Relaxed structures: amorphous Si81Mg19 oxynitride with 69% N

A learned potential made each cell by melting and quenching, and DFT then relaxed it at 0 K.

A cell of the glass, with its volume free (Mg8N40O18Si35), relaxed in r2SCAN+rVV10:
101
Lattice="10.4425 0 0 0 10.4425 0 0 0 10.4425" pbc="T T T"
Si 7.853 6.841 0.038
Mg 7.269 9.982 0.166
O 9.24 5.942 0.348
N 10.001 2.961 0.571
Si 2.349 7.112 0.669
Si 3.745 2.086 0.842
N 6.554 6.099 0.924
N 8.026 8.323 0.891
O 2.887 3.444 1.03
N 1.363 5.732 0.964
N 3.722 6.177 1.112
Si 5.147 7.053 1.127
Si 6.896 2.603 1.307
Si 1.814 10.202 1.321
N 7.981 1.114 1.36
O 2.977 0.818 1.514
N 2.152 8.518 1.646
N 5.274 2.071 1.707
Si 2.756 4.893 1.699
Si 10.301 5.986 1.685
Si 9.474 3.426 2.123
N 7.662 3.84 2.289
O 5.127 8.157 2.338
N 10.169 7.534 2.421
Si 6.912 5.452 2.522
Si 8.549 8.186 2.533
O 0.741 10.275 2.561
N 10.121 4.79 2.808
Si 0.885 8.661 2.843
Si 8.394 0.785 3.008
Si 5.289 1.419 3.326
N 9.559 2.13 3.333
O 2.855 4.63 3.261
N 5.547 5.398 3.432
N 7.888 6.73 3.406
N 8.65 9.604 3.555
N 6.941 1.303 3.811
Si 4.784 8.588 3.856
N 4.625 10.291 3.9
N 4.002 2.206 4.322
Mg 7.775 3.174 4.267
Mg 9.812 5.835 4.521
O 1.055 8.636 4.476
Si 3.048 3.697 4.583
O 3.53 7.825 4.641
Si 0.021 2.7 4.716
O 6.238 8.404 4.687
Si 5.499 4.997 5.028
Si 7.343 7.152 5.002
N 1.534 3.26 5.103
Si 3.988 0.754 5.235
O 1.239 6.151 5.231
Mg 6.913 10.203 5.161
Si 2.02 7.544 5.308
N 6.254 3.548 5.366
N 9.343 3.915 5.498
Mg 9.785 9.694 5.476
N 3.867 4.853 5.697
O 2.738 10.374 5.829
N 10.185 1.447 5.931
N 6.403 6.166 6.031
N 8.812 7.358 5.954
N 5.288 0.813 6.47
Si 6.049 2.542 6.607
Mg 0.955 4.658 6.607
O 8.234 10.055 6.702
Si 9.19 2.801 6.794
N 1.818 8.097 6.924
Si 0.93 1.747 7.202
O 2.559 2.05 7.258
N 7.647 2.166 7.276
O 6.059 8.563 7.285
Si 2.406 9.686 7.266
Si 4.127 4.923 7.383
Si 6.218 6.955 7.536
Si 9.009 6.841 7.551
N 4.981 3.387 7.743
Si 5.367 9.996 7.743
N 1.059 0.132 7.833
N 0.044 3.051 7.936
Si 7.893 0.572 7.961
N 0.027 6.077 8.018
N 4.661 6.428 8.078
O 2.769 4.396 8.232
N 3.83 9.38 8.174
Si 1.032 7.43 8.313
Si 3.439 2.817 8.372
N 7.659 6.809 8.642
N 6.46 0.202 8.849
O 10.274 8.504 8.844
Si 3.931 7.79 8.917
Si 0.079 10.127 9.124
N 9.088 0.615 9.241
Mg 5.842 2.171 9.227
N 2.325 7.457 9.436
Mg 10.431 4.41 9.593
N 3.886 1.904 9.654
N 7.364 2.866 10.143
O 4.945 8.029 10.207
Si 8.8 1.947 10.415
O 0.969 10.371 10.426

A cell of the glass, with its volume free (Mg8N40O18Si35), relaxed in r2SCAN+rVV10:
101
Lattice="10.5001 0 0 0 10.5001 0 0 0 10.5001" pbc="T T T"
N 10.299 2.528 0.032
Si 2.842 8.055 0.167
Si 8.553 2.795 0.355
Si 0.404 8.515 0.383
O 5.519 0.928 0.537
O 2.337 1.874 0.694
N 6.104 5.717 0.737
Si 9.127 10.361 0.806
N 8.17 1.22 0.901
O 3.74 6.966 0.859
N 1.92 9.27 1.01
N 8.56 4.274 1.141
N 3.605 4.226 1.17
N 7.644 9.362 1.185
Si 0.723 1.833 1.277
Si 6.77 0.439 1.438
Mg 0.04 4.527 1.363
Si 4.502 5.65 1.433
O 0.015 0.385 1.637
O 10.091 7.924 1.699
Si 7.352 5.172 1.859
N 0.786 2.882 2.592
N 8.052 6.682 2.563
Si 7.543 8.331 2.59
Mg 2.869 3.085 2.73
Si 2.018 9.562 2.67
O 0.337 5.733 2.866
N 6.425 0.944 3.037
Si 9.729 6.886 3.01
O 8.698 2.34 3.129
N 6.616 4.113 3.107
N 4.754 6.121 3.105
O 2.437 0.612 3.239
N 5.979 8.702 3.219
N 3.11 8.446 3.424
Si 7.133 2.472 3.55
Si 4.646 7.729 3.646
Si 10.132 2.499 3.837
N 0.741 9.107 3.755
N 8.323 9.44 3.812
Si 5.298 4.801 4.102
Si 6.704 10.074 4.06
N 3.933 3.792 4.258
N 0.012 0.951 4.593
Si 9.84 9.852 4.582
O 9.546 6.896 4.738
Si 1.743 0.8 4.776
Mg 0.732 5.368 4.836
Si 1.983 8.398 4.753
N 10.028 3.673 5.055
N 7.06 2.471 5.208
O 4.652 7.895 5.359
Mg 7.925 4.372 5.457
O 5.965 5.339 5.491
N 1.943 2.294 5.553
Si 3.5 2.994 5.645
N 1.43 7.145 5.634
N 6 10.326 5.596
N 2.629 9.925 5.668
O 4.377 1.638 5.869
Si 4.549 9.468 5.904
Si 6.002 1.557 6.062
Si 10.317 7.638 6.109
N 9.913 9.288 6.196
Si 0.484 3.006 6.319
O 1.203 4.473 6.771
Mg 4.899 6.212 7.043
N 3.753 3.944 7.059
N 8.356 4.576 7.402
N 4.205 9.376 7.524
Si 2.59 9.841 7.468
N 6.132 2.329 7.621
N 10.463 2.244 7.735
N 10.236 6.822 7.664
Si 2.434 4.707 7.848
O 1.487 8.743 7.868
Mg 10.465 0.058 8.018
N 2.822 6.304 8.036
Si 4.86 3.39 8.184
Si 7.257 3.625 8.197
Si 1.384 7.158 8.305
O 2.127 0.524 8.428
Si 9.203 5.646 8.372
N 5.884 4.748 8.563
N 5.891 7.51 8.819
Si 5.233 9.047 8.848
N 6.39 10.273 8.971
Si 0.371 3.207 9.066
N 2.033 3.728 9.238
O 10.195 4.733 9.307
Si 6.106 1.427 9.436
O 8.096 6.389 9.418
N 4.394 2.372 9.468
Mg 7.79 8.655 9.523
N 7.449 2.648 9.574
Si 6.409 6.086 9.57
N 1.36 7.381 10.027
O 3.932 9.111 9.969
N 9.799 9.499 9.97
Mg 3.273 0.511 10.07
Si 3.178 3.216 10.411

A cell of the glass, with its volume free (Mg8N40O18Si35), relaxed in r2SCAN+rVV10:
101
Lattice="10.3776 0 0 0 10.3776 0 0 0 10.3776" pbc="T T T"
N 3.853 4.304 0.195
Si 2.192 4.199 0.535
N 7.293 7.284 0.556
N 1.933 6.024 0.74
N 4.397 7.302 0.678
Si 8.573 8.366 0.721
O 9.301 2.021 0.804
N 9.448 4.613 0.837
O 8.346 10.007 0.877
N 3.848 0.12 1.183
O 6.457 3.562 1.228
Si 5.558 10.195 1.339
Mg 7.636 5.234 1.5
Si 5.884 7.45 1.513
Si 0.816 8.766 1.504
Si 10.028 3.157 1.741
Si 3.089 6.886 1.763
N 1.329 3.537 1.866
Mg 0.274 5.836 1.921
N 9.764 7.928 1.886
O 1.128 10.364 1.862
O 6.114 1.178 2.033
N 2.27 8.287 2.274
Si 2.698 9.947 2.267
N 6.024 8.958 2.442
Si 5.912 2.681 2.624
N 5.948 6.13 2.582
N 4.47 3.466 2.941
Si 4.696 5.101 3.346
N 3.255 6.025 3.274
N 9.442 2.893 3.397
Mg 2.526 3.102 3.483
O 3.221 0.089 3.688
N 8.338 5.466 3.663
N 0.484 5.761 3.928
Mg 9.401 7.294 3.885
O 7.916 0.147 3.981
Si 6.737 9.322 3.986
N 6.839 2.681 4.085
Si 6.871 6.149 4.064
Si 8.293 1.785 4.305
Si 9.628 4.52 4.29
O 1.497 1.773 4.567
Si 2.045 5.855 4.621
N 7.348 7.774 4.672
N 5.656 5.192 4.803
Si 2.161 0.36 4.87
O 1.052 9.515 4.963
O 5.558 9.736 5.058
Si 6.1 3.631 5.345
N 2.461 4.365 5.315
N 4.683 2.89 5.842
N 9.831 4.053 5.886
N 2.112 7.163 5.909
O 9.649 7.807 5.926
Mg 1.103 2.964 6.014
Si 0.856 8.348 6.107
N 8.496 1.666 6.154
N 3.035 0.429 6.327
Si 7.982 7.747 6.377
Si 3.626 4.136 6.54
N 7.068 3.9 6.706
Si 5.56 9.419 6.665
Si 8.68 3.368 6.844
Si 4.18 1.666 6.87
N 7.364 9.282 7.011
Si 3.441 7.039 7.086
Si 7.622 0.645 7.209
N 4.122 5.533 7.286
N 5.655 0.695 7.408
N 4.599 8.281 7.4
N 7.46 6.631 7.531
N 0.876 9.248 7.57
Si 2.016 0.194 7.69
N 3.216 2.882 7.724
O 1.052 1.635 7.765
Si 7.269 4.997 8.006
N 8.759 4.119 8.451
O 2.696 7.101 8.685
Si 1.891 2.68 8.769
N 3.11 0.085 8.918
N 7.753 1.075 8.908
Mg 7.026 8.094 8.956
Si 0.09 9.185 9.088
Si 6.072 0.774 9.176
O 0.037 6.257 9.153
O 6.139 4.708 9.279
Mg 4.31 5.802 9.333
N 1.147 4.014 9.409
O 9.012 8.47 9.411
O 10.238 0.332 9.535
Si 9.94 4.682 9.55
Mg 3.96 8.737 9.496
Si 1.426 6.873 9.722
N 5.079 1.963 9.851
N 5.854 9.723 10.044
Si 8.871 0.822 10.243
Si 3.578 1.065 10.171
N 1.136 8.483 10.206
O 2.338 2.095 10.253
Si 5.334 3.594 10.337

A cell of the glass, with its volume free (Mg8N38O17Si33), relaxed in r2SCAN+rVV10:
96
Lattice="10.2965 0 0 0 10.2965 0 0 0 10.2965" pbc="T T T"
O 1.358 6.057 0.085
Si 1.819 9.626 0.105
O 1.961 0.996 0.158
N 6.634 1.741 0.362
N 5.62 6.535 0.416
O 9.329 2.334 0.491
O 8.083 5.327 0.532
Si 7.258 6.689 0.842
Si 5.193 2.241 1.106
Mg 0.828 2.611 1.156
Si 8.126 1.593 1.32
N 3.197 5.279 1.396
N 2.833 9.08 1.351
N 8.234 10.11 1.431
N 5.516 9.179 1.621
Si 1.494 5.925 1.73
Mg 4.429 7.25 1.828
Mg 8.935 4.267 1.937
O 4.257 1.229 1.987
N 5.533 3.471 2.24
Si 4.142 9.94 2.17
N 0.618 4.631 2.326
N 7.317 7.443 2.427
Si 7.067 9.214 2.382
Si 4.257 4.515 2.541
O 1.328 7.366 2.469
N 8.052 2.483 2.697
Si 1.948 8.816 2.905
O 1.33 2.26 2.997
O 0.889 10.044 2.952
O 7.462 4.945 3.173
Si 6.927 3.38 3.471
N 4.933 5.916 3.516
Si 6.764 6.351 3.683
N 3.495 9.395 3.657
O 6.997 10.177 3.713
N 3.241 3.848 3.777
Si 1.417 4.127 3.787
Si 0.835 1.057 3.942
O 9.587 1.157 4.45
N 2.064 5.827 4.483
Si 3.676 5.342 4.675
N 9.067 8.827 4.66
Si 8.361 10.287 4.668
O 1.683 8.506 4.869
O 0.551 3.599 5.002
N 7.009 3.283 5.203
N 7.222 6.616 5.248
Si 2.878 9.684 5.2
N 1.915 0.853 5.367
Mg 3.546 2.683 5.457
Si 1.421 6.995 5.498
Si 8.608 7.567 5.595
Mg 9.305 2.796 5.784
N 10.101 6.638 5.947
N 5.032 1.555 6.146
N 7.856 0.693 6.199
N 4.215 4.821 6.194
Si 6.642 2.038 6.34
Mg 6.377 5.042 6.316
N 3.766 9.483 6.634
N 2.622 7.057 6.831
Si 1.242 0.965 7.067
N 8.155 8.306 7.188
Si 4.334 0.662 7.343
Si 3.067 5.438 7.294
N 0.229 2.209 7.423
N 0.183 9.837 7.36
Si 8.683 9.997 7.355
N 1.5 4.87 7.455
Si 0.055 5.847 7.455
Si 3.344 8.274 7.742
N 2.826 1.359 7.93
N 6.912 2.613 7.96
N 9.43 4.601 8.11
Si 0.56 3.628 8.205
N 6.663 5.945 8.23
Si 7.659 7.306 8.392
O 0.033 7.162 8.457
O 4.737 7.825 8.548
Si 0.61 8.665 8.546
O 5.379 0.334 8.651
N 8.109 0.14 8.944
N 3.775 5.371 8.878
N 2.276 8.867 8.918
Si 6.814 1.315 9.005
Mg 7.778 4.203 9.105
Si 5.212 6.264 9.136
Si 2.742 2.086 9.477
N 1.726 3.47 9.668
Mg 5.718 8.995 9.894
N 7.795 7.966 9.971
O 4.154 2.579 10.15
Si 2.586 4.991 10.05
N 0.147 9.234 10.135
Si 8.763 9.472 10.259

A cell of the glass, with its volume free (Mg8N40O18Si35), relaxed in r2SCAN+rVV10:
101
Lattice="10.4744 0 0 0 10.4744 0 0 0 10.4744" pbc="T T T"
Si 5.158 9.494 0.027
N 4.088 0.28 0.118
N 8.985 5.135 0.102
N 6.525 7.005 0.144
Si 2.36 7.906 0.099
Si 7.796 3.85 0.334
N 4.129 8.097 0.253
Si 4.852 4.095 0.545
Mg 0.644 4.844 0.613
Mg 2.116 0.221 0.931
N 6.678 9.556 1.015
Si 8.767 6.545 1.156
Si 5.088 7.023 1.21
Si 9.051 2.068 1.345
N 1.522 8.744 1.334
N 5.18 2.599 1.351
N 4.403 5.438 1.474
O 10.436 2.994 1.576
O 2.183 4.152 1.795
N 9.132 0.509 1.866
N 7.858 3.218 1.94
Si 7.653 10.254 2.217
N 10.106 6.659 2.354
Si 1.323 2.924 2.491
Si 3.049 5.344 2.638
N 7.724 5.943 2.571
Si 1.003 7.77 2.608
N 1.792 1.343 2.716
O 5.235 7.6 2.712
Si 5.696 2.256 2.952
N 2.3 6.752 3.145
N 6.735 0.83 3.234
Si 7.614 4.289 3.214
O 7.939 8.959 3.223
Mg 10.402 0.554 3.451
Si 9.074 6.14 3.694
N 4.457 1.322 3.824
O 1.01 3.71 3.894
N 6.114 3.734 3.865
Mg 3.719 8.06 3.9
N 0.172 8.87 3.942
Si 2.817 0.884 3.978
O 3.558 4.465 3.99
Si 5.564 0.111 4.202
Mg 6.443 7.392 4.237
N 8.956 4.537 4.298
Si 8.999 8.737 4.445
N 2.615 9.743 4.365
O 9.641 1.944 4.555
Si 10.132 3.414 4.8
Si 4.96 4.53 4.925
N 8.607 7.186 4.956
N 5.281 9.156 4.985
Si 1.246 9.313 5.247
O 2.394 1.758 5.316
N 5.059 6.145 5.499
O 8.652 9.838 5.575
Mg 2.518 3.671 5.81
O 4.54 3.626 6.222
O 0.481 3.771 6.222
N 0.565 0.122 6.292
O 1.547 8.113 6.33
Si 4.587 9.526 6.562
Si 2.012 1.005 6.755
O 5.687 0.219 6.917
Si 4.278 6.4 7.028
Mg 8.783 7.256 6.957
Si 9.418 10.308 6.996
N 3.105 10.246 7.153
N 4.072 8.055 7.333
O 2.719 5.758 7.436
Si 2.451 8.705 7.61
N 8.144 0.899 7.747
N 2.143 2.426 7.67
Si 0.424 3.215 7.809
N 9.419 8.927 7.941
Mg 5.14 3.52 8.074
N 9.187 3.772 8.075
Si 6.607 0.349 8.247
N 7.733 6.143 8.234
O 10.39 1.69 8.329
O 5.096 5.68 8.305
N 10.445 6.394 8.413
Si 8.858 2.173 8.633
Si 9.101 5.325 8.779
Si 1.62 5.764 8.767
O 5.887 1.666 9.051
N 1.197 4.127 9.119
Si 10.283 8.077 9.075
N 1.58 8.568 9.082
N 6.377 9.354 9.096
Si 6.451 5.935 9.245
Si 2.312 2.796 9.356
N 3.948 3.225 9.753
N 6.331 4.402 10.106
N 8.426 2.35 10.245
N 1.999 6.27 10.332
Si 7.407 8.526 10.265
Si 4.777 1.747 10.356
O 1.741 1.799 10.425
N 9.035 7.937 10.471
